Relaxed crystal structures

TiTcO4 (P-421m), relaxed in r2SCAN+U:
{"group": "P-42_1m", "cell": {"a": 4.618, "c": 12.12}, "sites": [["Tc", "2c", 0, 0.5, 0.0654], ["Tc", "2c", 0, 0.5, 0.8088], ["Ti", "2c", 0, 0.5, 0.3173], ["Ti", "2c", 0, 0.5, 0.5612], ["O", "4e", 0.3056, 0.8056, 0.0635], ["O", "4e", 0.3061, 0.8061, 0.8072], ["O", "4e", 0.303, 0.803, 0.3181], ["O", "4e", 0.3053, 0.8053, 0.5613]]}

TiTcO4 (I-4m2), relaxed in r2SCAN+U:
{"group": "I-4m2", "cell": {"a": 3.874, "c": 9.524}, "sites": [["Ti", "2a", 0, 0, 0], ["Tc", "2c", 0, 0.5, 0.25], ["O", "4e", 0, 0, 0.2078], ["O", "4f", 0, 0.5, 0.038]]}
